Relaxed structures from a DFT study of randomly placed Ni atoms on Si sites in NiSi (Pnma); 3.1 per 100 lattice sites, or 6% of the Si sites

They can include metastable forms, forms that only their symmetry keeps from distorting, and reference structures, such as a clean host or a free molecule. Many lattices were held, and may come from another functional. Learned potentials proposed many of the starting structures, and made any amorphous part.

A periodic cell (102 Ni and 90 Si atoms), relaxed in PBEsol with the lattice free:
192
Lattice="-0.0224 6.3138 -11.3593 -10.4865 -6.3102 -5.6978 -10.4675 6.3138 5.6593" pbc="T T T"
Ni -10.579 -0.813 -15.349
Si -12.154 0.77 -14.656
Si -8.686 2.208 -13.898
Si -14.086 2.365 -13.781
Ni -10.446 0.749 -13.163
Ni -10.424 3.886 -13.183
Ni -5.217 3.939 -13.169
Ni -15.729 3.977 -13.129
Ni -13.09 0.77 -12.452
Ni -7.843 3.886 -12.525
Ni -7.908 0.685 -12.389
Ni -13.106 3.941 -12.444
Si -6.225 2.284 -11.919
Si -11.465 -0.785 -11.796
Si -11.468 2.34 -11.829
Si -11.425 5.494 -11.848
Si -6.197 5.438 -11.731
Si -16.726 5.539 -11.694
Si -9.572 3.823 -11.004
Si -4.284 3.902 -10.999
Si -9.56 -2.325 -10.914
Si -14.797 0.793 -10.948
Si -9.551 0.826 -10.92
Si -14.825 3.97 -10.92
Ni -18.637 5.493 -10.598
Ni -7.862 2.383 -10.398
Ni -7.986 5.271 -10.379
Ni -13.189 -0.804 -10.307
Ni -7.916 -0.732 -10.258
Ni -13.172 2.391 -10.323
Ni -13.096 5.514 -10.334
Ni -2.654 5.494 -10.314
Ni -10.512 5.472 -9.655
Ni -10.535 -3.916 -9.587
Ni -10.571 -0.756 -9.603
Ni -10.571 2.344 -9.598
Ni -15.776 2.359 -9.627
Ni -5.287 2.376 -9.628
Ni -5.308 5.331 -9.586
Ni -15.642 5.581 -9.626
Ni -7.035 7.076 -9.083
Si -12.193 -2.364 -8.953
Si -12.218 0.807 -8.975
Si -12.124 3.938 -8.953
Ni -17.496 4.13 -8.994
Ni -17.568 6.869 -9.006
Si -12.101 7.095 -9.005
Si -6.99 0.907 -8.867
Si -7.034 3.808 -8.857
Si -1.674 3.934 -8.944
Si -19.205 5.487 -8.31
Si -8.707 5.592 -8.229
Si -8.708 8.518 -8.223
Si -14.067 8.657 -8.231
Si -14.094 -0.781 -8.096
Si -8.852 -0.676 -8.114
Si -14.096 2.429 -8.132
Si -3.604 2.369 -8.114
Si -13.994 5.516 -8.139
Si -3.602 5.512 -8.121
Ni -8.677 2.264 -8.001
Ni -10.481 -2.315 -7.46
Ni -10.552 0.728 -7.472
Ni -15.697 0.838 -7.471
Ni -10.398 4.055 -7.482
Ni -15.635 7.005 -7.464
Ni -10.431 7.057 -7.483
Ni -5.196 7.091 -7.458
Ni -10.452 10.203 -7.531
Ni -5.187 0.754 -7.445
Ni -5.216 3.946 -7.441
Ni -15.651 4.017 -7.445
Ni -13.092 -2.368 -6.755
Ni -7.834 -2.253 -6.787
Ni -13.098 0.845 -6.783
Ni -13.061 3.948 -6.757
Ni -13.04 7.111 -6.796
Ni -13.07 10.234 -6.844
Ni -7.848 10.166 -6.828
Ni -2.61 3.937 -6.745
Ni -18.358 4.047 -6.69
Ni -7.765 4.123 -6.701
Ni -7.841 7.031 -6.715
Ni -7.651 0.536 -6.637
Si -11.378 2.408 -6.2
Si -6.263 2.352 -6.196
Si -16.721 2.454 -6.181
Si -11.434 8.658 -6.16
Si -11.44 11.822 -6.196
Si -11.462 -3.937 -6.121
Si -11.48 -0.768 -6.097
Si -16.689 5.541 -6.114
Si -11.435 5.52 -6.111
Si -6.159 5.568 -6.083
Si -6.217 8.653 -6.124
Si -6.05 -0.942 -5.961
Si -9.497 0.82 -5.351
Si -9.568 10.177 -5.35
Si -9.541 -5.462 -5.301
Si -14.777 -2.355 -5.258
Si -9.547 -2.315 -5.271
Si -14.781 0.83 -5.279
Si -4.301 0.752 -5.26
Si -9.498 3.928 -5.3
Si -14.784 3.975 -5.26
Si -14.765 7.109 -5.31
Si -9.531 7.074 -5.259
Si -4.334 3.898 -5.242
Ni -7.961 -3.858 -4.712
Ni -7.886 2.368 -4.722
Ni -7.949 8.634 -4.686
Ni -13.149 -3.964 -4.614
Ni -13.162 -0.753 -4.613
Ni -7.916 -0.785 -4.552
Ni -18.384 2.377 -4.635
Ni -13.13 2.397 -4.647
Ni -2.674 2.35 -4.601
Ni -13.138 5.529 -4.62
Ni -7.879 5.527 -4.566
Ni -13.132 8.666 -4.65
Ni -10.527 2.368 -3.976
Ni -10.522 -3.935 -3.925
Ni -15.768 -0.756 -3.918
Ni -10.519 -0.739 -3.931
Ni -5.303 2.306 -3.907
Ni -15.763 2.373 -3.942
Ni -10.512 5.504 -3.925
Ni -5.317 5.497 -3.891
Ni -15.773 5.591 -3.924
Ni -10.51 8.679 -3.921
Ni -5.434 -0.555 -3.773
Si -12.151 -2.357 -3.285
Si -6.849 -2.389 -3.344
Si -12.148 0.832 -3.28
Si -12.139 3.934 -3.267
Si -17.404 3.983 -3.318
Si -12.127 7.103 -3.277
Si -6.917 7.155 -3.281
Si -17.395 0.833 -3.249
Si -1.672 0.802 -3.232
Si -7.012 3.833 -3.2
Si -7.066 0.938 -3.137
Si -3.604 -0.787 -2.485
Si -8.669 8.839 -2.495
Si -14.066 -0.776 -2.411
Si -8.805 -0.773 -2.399
Si -3.61 2.346 -2.391
Si -19.286 2.444 -2.426
Si -14.075 2.401 -2.408
Ni -8.684 2.38 -2.361
Si -14.05 5.496 -2.408
Si -8.808 5.521 -2.428
Ni -15.707 3.953 -1.879
Ni -10.452 0.736 -1.799
Ni -5.216 3.933 -1.759
Ni -10.452 4.016 -1.791
Ni -10.397 7.17 -1.791
Ni -10.42 10.293 -1.791
Ni -15.694 0.81 -1.75
Ni -5.22 0.807 -1.676
Ni -13.073 0.803 -1.102
Ni -18.26 0.894 -1.104
Ni -13.036 3.942 -1.085
Ni -13.059 7.135 -1.104
Ni -7.82 7.113 -1.091
Ni -2.641 0.765 -1.044
Ni -7.739 4.135 -1.004
Ni -7.713 0.653 -0.942
Si -11.356 2.36 -0.524
Si -11.426 5.568 -0.465
Si -6.24 2.385 -0.376
Si -6.154 5.585 -0.404
Si -11.422 8.714 -0.441
Si -16.569 2.496 -0.335
Si -9.544 4.017 0.349
Si -9.467 0.753 0.397
Si -14.747 0.863 0.442
Si -9.517 7.129 0.414
Si -4.366 0.741 0.548
Ni -14.891 3.961 0.522
Ni -8.01 2.503 0.937
Ni -13.032 2.311 1.001
Ni -13.079 5.623 1.041
Ni -7.884 5.569 1.117
Ni -10.476 2.374 1.71
Ni -5.242 2.434 1.786
Ni -10.473 5.556 1.771
Ni -15.876 2.195 1.879
Si -12.154 3.951 2.282
Si -6.911 3.904 2.389
Si -8.783 5.541 3.328
Ni -10.432 7.146 3.882

A periodic cell (102 Ni and 90 Si atoms), relaxed in PBEsol with the lattice free:
192
Lattice="0.0017 0.0082 -11.4027 -10.5612 -9.3479 0.0091 -10.5688 9.3559 -0.0059" pbc="T T T"
Si -14.972 -2.119 -11.092
Si -14.823 0.597 -11.057
Si -9.65 7.09 -11.064
Si -9.582 -5.49 -11.015
Si -9.533 -2.395 -10.989
Si -4.377 -2.374 -10.965
Si -9.537 0.769 -10.954
Si -4.385 0.819 -10.957
Si -14.883 3.771 -11.002
Si -9.63 3.933 -10.96
Si -9.811 -8.503 -10.893
Si -14.892 -5.256 -10.883
Ni -13.226 -3.652 -10.442
Ni -13.126 -0.897 -10.385
Ni -7.972 -7.043 -10.29
Ni -7.912 -3.993 -10.329
Ni -7.923 -0.817 -10.319
Ni -2.746 -0.774 -10.312
Ni -18.702 -0.66 -10.309
Ni -13.201 2.229 -10.328
Ni -7.954 2.427 -10.328
Ni -2.784 2.421 -10.308
Ni -13.282 5.436 -10.328
Ni -8.023 5.493 -10.322
Ni -10.59 -3.905 -9.658
Ni -15.967 -3.693 -9.661
Ni -15.827 2.201 -9.66
Ni -10.753 -6.877 -9.616
Ni -5.308 -3.994 -9.644
Ni -10.543 -0.833 -9.625
Ni -5.343 -0.775 -9.619
Ni -10.606 2.284 -9.62
Ni -5.353 2.411 -9.637
Ni -10.646 5.542 -9.636
Ni -10.734 8.54 -9.625
Ni -15.839 -0.751 -9.519
Si -6.902 -5.562 -8.966
Si -6.939 -2.412 -8.985
Si -17.631 -2.181 -9.05
Si -17.524 0.737 -8.966
Si -6.974 0.813 -8.997
Si -1.756 0.841 -8.988
Si -12.223 3.866 -9.013
Si -6.949 4.013 -8.978
Si -12.486 -5.184 -8.931
Si -12.311 0.566 -8.869
Si -12.336 7.017 -8.947
Si -12.298 -2.35 -8.772
Si -14.11 2.218 -8.162
Si -8.922 5.525 -8.157
Si -8.959 -6.952 -8.145
Si -8.88 -4.048 -8.118
Ni -14.12 -3.631 -8.131
Si -8.844 -0.823 -8.112
Si -19.558 -0.693 -8.146
Si -3.65 -0.734 -8.086
Si -8.881 2.384 -8.139
Si -3.66 2.463 -8.125
Si -14.182 5.397 -8.134
Ni -13.986 -0.998 -7.983
Ni -10.653 -5.468 -7.622
Ni -10.625 -8.486 -7.481
Ni -5.249 -2.372 -7.473
Ni -16.01 -2.276 -7.531
Ni -15.789 0.803 -7.477
Ni -10.458 0.777 -7.485
Ni -5.282 0.841 -7.473
Ni -15.744 3.786 -7.491
Ni -10.526 3.953 -7.485
Ni -5.297 3.952 -7.472
Ni -10.6 7.062 -7.467
Ni -10.398 -2.427 -7.445
Ni -7.757 -5.545 -6.792
Ni -7.846 -2.436 -6.788
Ni -18.55 -2.254 -6.815
Ni -18.501 0.841 -6.827
Ni -7.867 0.808 -6.788
Ni -2.653 0.902 -6.773
Ni -13.13 3.837 -6.802
Ni -7.913 3.978 -6.789
Ni -13.223 7.001 -6.773
Ni -13.17 -5.446 -6.713
Ni -13.025 0.864 -6.688
Ni -12.743 -2.5 -6.522
Si -6.253 -0.785 -6.151
Si -6.289 5.563 -6.168
Si -6.207 -3.99 -6.127
Si -11.414 -0.777 -6.131
Si -16.796 -0.733 -6.145
Si -1.065 -0.705 -6.131
Si -16.752 2.263 -6.078
Si -11.418 2.366 -6.11
Si -6.27 2.418 -6.124
Si -11.541 5.48 -6.107
Si -11.498 -6.881 -6.013
Si -11.322 -4.131 -5.961
Si -14.741 -2.327 -5.609
Ni -9.661 -5.61 -5.354
Si -9.634 -8.503 -5.293
Si -14.944 -5.322 -5.293
Si -4.365 -2.387 -5.254
Si -14.823 0.729 -5.301
Si -9.529 0.779 -5.26
Si -4.364 0.839 -5.273
Si -14.827 3.833 -5.305
Si -9.659 7.193 -5.266
Si -9.521 -2.472 -5.247
Si -9.542 4.028 -5.244
Ni -18.536 -0.693 -4.773
Ni -18.451 2.158 -4.665
Ni -13.193 -3.972 -4.588
Ni -7.88 -3.975 -4.598
Ni -13.12 -0.761 -4.65
Ni -7.918 -0.832 -4.617
Ni -2.787 -0.772 -4.626
Ni -13.139 2.344 -4.622
Ni -7.944 2.424 -4.615
Ni -2.771 2.424 -4.594
Ni -13.255 5.443 -4.627
Ni -7.958 5.724 -4.596
Ni -15.908 -3.655 -4.009
Ni -15.725 -0.92 -4.044
Ni -15.79 2.316 -3.955
Ni -10.791 8.694 -3.966
Ni -5.315 -4.035 -3.921
Ni -10.484 -0.829 -3.928
Ni -5.352 -0.769 -3.936
Ni -10.516 2.393 -3.928
Ni -5.371 2.416 -3.928
Ni -10.606 5.554 -3.926
Ni -10.749 -7.165 -3.824
Ni -10.569 -3.907 -3.799
Si -6.992 -5.664 -3.308
Si -12.17 -2.356 -3.298
Si -6.928 -2.419 -3.28
Si -12.111 0.761 -3.298
Si -6.968 0.814 -3.293
Si -12.18 3.936 -3.264
Si -6.962 4.1 -3.324
Si -12.322 7.05 -3.281
Si -12.203 -5.471 -3.205
Si -1.845 0.802 -3.224
Si -17.569 -1.86 -3.061
Ni -17.494 0.582 -2.942
Si -8.855 -7.396 -2.616
Si -14.172 -3.861 -2.505
Ni -19.479 -0.76 -2.47
Si -14.08 -0.802 -2.503
Si -14.01 2.367 -2.492
Si -8.808 -4.048 -2.418
Si -8.8 -0.801 -2.404
Si -3.699 -0.784 -2.4
Si -8.836 2.427 -2.415
Si -3.688 2.432 -2.402
Si -14.223 5.37 -2.416
Si -8.873 5.708 -2.431
Ni -15.45 0.873 -1.882
Ni -10.466 -5.58 -1.775
Ni -10.433 -2.355 -1.778
Ni -5.269 -2.407 -1.76
Ni -15.719 -2.339 -1.845
Ni -10.44 0.775 -1.771
Ni -5.293 0.839 -1.757
Ni -15.832 3.674 -1.769
Ni -10.482 3.981 -1.766
Ni -5.295 4.03 -1.781
Ni -10.671 7.01 -1.778
Ni -10.701 -8.492 -1.687
Ni -7.87 -5.708 -1.115
Ni -7.832 -2.42 -1.082
Ni -2.692 -2.372 -1.075
Ni -13.119 -2.34 -1.139
Ni -13.022 0.754 -1.107
Ni -7.861 0.832 -1.076
Ni -2.718 0.809 -1.057
Ni -13.133 3.889 -1.052
Ni -7.909 4.048 -1.097
Ni -13.243 -5.374 -1.044
Ni -18.397 -2.306 -0.935
Ni -18.706 0.824 -0.885
Si -6.255 -4.076 -0.47
Si -11.489 -3.917 -0.459
Si -1.055 -0.771 -0.452
Ni -16.74 -0.539 -0.459
Si -16.839 1.973 -0.452
Si -11.649 -6.945 -0.374
Si -16.81 -3.764 -0.396
Si -11.439 -0.824 -0.425
Si -6.253 -0.789 -0.439
Si -11.472 2.339 -0.419
Si -6.259 2.459 -0.428
Si -11.566 5.478 -0.402

A periodic cell (102 Ni and 90 Si atoms), relaxed in PBEsol with the lattice free:
192
Lattice="5.2852 -0.002 -11.4758 10.5849 6.186 5.7453 5.2935 -12.3762 0.0017" pbc="T T T"
Si 6.258 -2.275 -11.051
Ni 7.885 -6.976 -10.372
Ni 7.875 -3.844 -10.392
Ni 7.952 -0.742 -10.414
Ni 10.546 -3.896 -9.69
Ni 5.254 -0.723 -9.691
Ni 10.383 -10.296 -9.578
Ni 10.421 -6.83 -9.582
Si 8.943 -8.558 -9.058
Si 14.161 -8.519 -9.107
Si 8.832 -5.372 -8.983
Si 8.918 -2.306 -9.036
Si 8.934 0.793 -9.024
Si 12.21 -10.065 -8.287
Si 12.237 -6.975 -8.276
Si 6.906 -3.86 -8.195
Si 12.271 -3.866 -8.196
Si 6.989 -0.759 -8.207
Si 12.263 -0.704 -8.198
Si 6.97 -7.047 -8.148
Ni 15.842 -8.458 -7.554
Ni 10.629 -8.508 -7.533
Ni 15.933 -5.453 -7.548
Ni 10.595 -5.382 -7.483
Ni 5.313 -2.269 -7.517
Ni 10.633 -2.324 -7.541
Ni 5.333 0.72 -7.464
Ni 10.591 0.741 -7.52
Ni 8.039 -8.591 -6.856
Ni 13.233 -8.54 -6.889
Ni 7.961 0.825 -6.855
Ni 7.954 -5.395 -6.832
Ni 13.22 -5.435 -6.85
Ni 7.944 -2.347 -6.844
Ni 13.27 -2.294 -6.835
Ni 8.032 -11.454 -6.698
Ni 13.346 0.653 -6.707
Ni 13.358 3.965 -6.734
Si 9.593 -6.983 -6.153
Si 14.892 -6.969 -6.176
Si 14.889 -3.917 -6.172
Si 9.626 -0.781 -6.189
Si 9.651 2.341 -6.2
Si 9.674 -10.033 -6.099
Si 9.603 -3.84 -6.13
Si 4.263 -0.77 -6.121
Si 14.947 -0.817 -6.099
Si 14.874 2.324 -6.147
Si 14.963 5.452 -6.144
Ni 6.132 -8.457 -5.378
Si 11.567 3.897 -5.35
Si 11.595 -8.488 -5.311
Si 6.261 -5.497 -5.333
Si 16.846 -5.478 -5.35
Si 11.507 -5.434 -5.292
Si 16.848 -2.382 -5.286
Si 6.254 -2.283 -5.287
Si 11.565 -2.334 -5.328
Si 6.288 0.744 -5.285
Si 11.557 0.8 -5.343
Si 16.826 0.79 -5.281
Ni 13.197 -6.925 -4.77
Ni 7.949 -0.778 -4.783
Ni 7.931 -6.931 -4.651
Ni 18.521 -6.917 -4.743
Ni 13.186 -3.937 -4.668
Ni 7.947 2.317 -4.671
Ni 7.92 -10.045 -4.607
Ni 18.475 -3.951 -4.645
Ni 7.888 -3.86 -4.643
Ni 2.57 -0.765 -4.646
Ni 13.185 -0.798 -4.623
Ni 13.201 2.352 -4.632
Ni 10.572 -10.035 -3.963
Ni 10.523 -6.991 -3.961
Ni 15.788 -6.966 -3.992
Ni 15.806 -3.973 -3.982
Ni 5.264 -3.908 -3.966
Ni 10.554 -0.789 -3.967
Ni 10.508 2.345 -3.98
Ni 5.171 -6.838 -3.87
Ni 10.492 -3.814 -3.947
Ni 5.204 -0.762 -3.947
Ni 15.85 -0.796 -3.949
Ni 15.789 2.385 -3.943
Si 8.884 -8.489 -3.283
Si 8.892 -5.418 -3.289
Si 14.15 -2.383 -3.311
Si 3.613 -2.317 -3.289
Si 3.61 0.788 -3.284
Si 14.19 0.775 -3.283
Si 14.086 -8.385 -3.236
Si 14.115 -5.535 -3.181
Si 8.795 -2.205 -3.204
Si 8.81 0.671 -3.238
Si 14.077 4.009 -3.192
Si 19.349 -5.574 -3.118
Si 6.968 -10.009 -2.468
Si 6.929 -6.981 -2.477
Si 12.228 -3.959 -2.472
Si 17.534 -3.912 -2.456
Si 1.641 -0.751 -2.474
Ni 7.093 -0.792 -2.477
Si 7.002 2.325 -2.494
Si 12.249 2.377 -2.466
Ni 17.639 -6.954 -2.431
Ni 12.403 -6.878 -2.412
Si 6.971 -3.822 -2.448
Si 12.263 -0.797 -2.444
Ni 5.293 -8.527 -1.871
Ni 15.864 -2.373 -1.933
Ni 10.618 -8.585 -1.807
Ni 10.553 -5.361 -1.79
Ni 5.28 -2.407 -1.776
Ni 10.608 -2.339 -1.769
Ni 15.895 0.714 -1.784
Ni 10.635 0.773 -1.82
Ni 5.309 0.886 -1.792
Ni 10.577 3.811 -1.806
Ni 5.324 -5.388 -1.734
Ni 15.865 -5.303 -1.748
Ni 7.969 -8.475 -1.094
Ni 7.955 -5.425 -1.101
Ni 13.224 -2.386 -1.088
Ni 2.674 -2.27 -1.083
Ni 2.679 0.767 -1.106
Ni 13.303 0.771 -1.093
Ni 13.345 -8.642 -1.044
Ni 13.403 -5.188 -0.96
Ni 8.052 -2.433 -0.981
Ni 8.037 0.896 -1.038
Ni 13.349 3.737 -0.978
Si 9.663 -6.989 -0.489
Si 14.882 -6.95 -0.529
Si 4.399 -0.747 -0.497
Si 9.593 -10.02 -0.407
Si 4.297 -3.88 -0.384
Si 9.636 -3.905 -0.363
Si 14.975 -0.919 -0.367
Si 9.559 -0.751 -0.447
Si 9.697 2.302 -0.387
Si 14.963 2.278 -0.39
Si 4.426 -7.081 -0.321
Si 15.028 -3.705 -0.284
Si 11.606 -5.449 0.347
Si 6.272 -11.541 0.401
Si 11.598 -8.54 0.36
Si 6.258 -5.496 0.425
Si 16.831 -5.374 0.397
Si 6.282 -2.331 0.384
Si 11.519 -2.289 0.44
Si 6.283 0.836 0.382
Si 11.572 0.763 0.381
Si 11.551 3.885 0.355
Ni 6.099 -8.55 0.481
Ni 7.967 2.327 1.023
Ni 7.931 -10.123 1.068
Ni 13.245 -7.016 1.069
Ni 7.972 -6.91 1.053
Ni 7.901 -3.934 1.113
Ni 13.178 -3.822 1.127
Ni 13.191 -0.76 1.081
Ni 7.906 -0.724 1.1
Ni 13.204 2.284 1.128
Ni 10.592 -6.988 1.738
Ni 5.289 -0.754 1.747
Ni 15.816 -6.98 1.762
Ni 10.566 -3.908 1.788
Ni 10.505 -0.696 1.794
Ni 10.589 2.3 1.791
Ni 5.244 2.354 1.754
Ni 15.784 -3.972 1.873
Si 8.91 -2.319 2.422
Si 14.216 -2.303 2.439
Si 8.927 -5.451 2.471
Si 14.17 -5.448 2.456
Si 14.168 0.779 2.531
Si 8.847 3.756 2.538
Si 8.813 0.9 2.563
Si 12.281 -7.053 3.272
Si 12.278 -3.86 3.291
Si 12.232 -0.789 3.282
Ni 7.095 2.324 3.294
Si 12.284 2.302 3.331
Ni 15.905 -5.378 3.976
Ni 10.605 -2.341 3.956
Ni 10.622 0.77 3.983
Ni 10.644 3.852 3.956
Ni 13.293 -5.413 4.626
Ni 13.254 -2.302 4.669
Ni 13.274 0.697 4.702
Si 14.985 -3.767 5.42
